Relaxed surfaces of OF2 (Aea2)

Miller indices refer to the conventional cell with roughly a = 5.5 Å, b = 5.3 Å, c = 5.5 Å. A slab's termination, or an adsorbate's site, needn't be the most stable one. Unless it was free, the lattice is the bulk crystal's, which may come from another functional.

A (031) slab (24 F and 12 O atoms), relaxed in r2SCAN+rVV10 with the first 15 atoms held:
36
Lattice="5.3712 0 0 0 8.2774 0 0 0 24.8464" pbc="T T F"
F 3.272 1.96 10.15
O 0 0.035 10.401
F 0.586 7.164 10.955
F 4.785 4.354 11.086
O 2.686 2.428 11.336
F 2.099 1.28 11.891
F 3.272 6.748 12.021
O 0 4.822 12.271
F 0.586 3.674 12.826
F 4.785 0.864 12.956
O 2.686 7.216 13.207
F 2.099 6.068 13.761
F 3.272 3.258 13.891
O 0 1.333 14.142
F 0.586 0.184 14.696
F 3.727 0.362 6.724
F 4.77 3.184 7.27
O 2.841 1.078 7.539
F 2.004 0.084 8.07
F 3.193 5.471 8.231
O 5.332 3.586 8.488
F 0.596 2.426 8.959
F 4.771 7.838 9.228
O 2.477 5.936 9.341
F 2.122 4.76 10.024
F 4.792 5.667 14.784
O 2.697 3.657 15.105
F 2.217 2.456 15.655
F 3.321 7.963 15.799
O 0.213 5.822 15.929
F 0.128 4.571 16.56
O 2.444 7.548 16.806
F 4.812 1.917 16.989
F 2.864 6.241 17.102
O 0.476 1.246 17.652
F 5.281 0.008 17.991
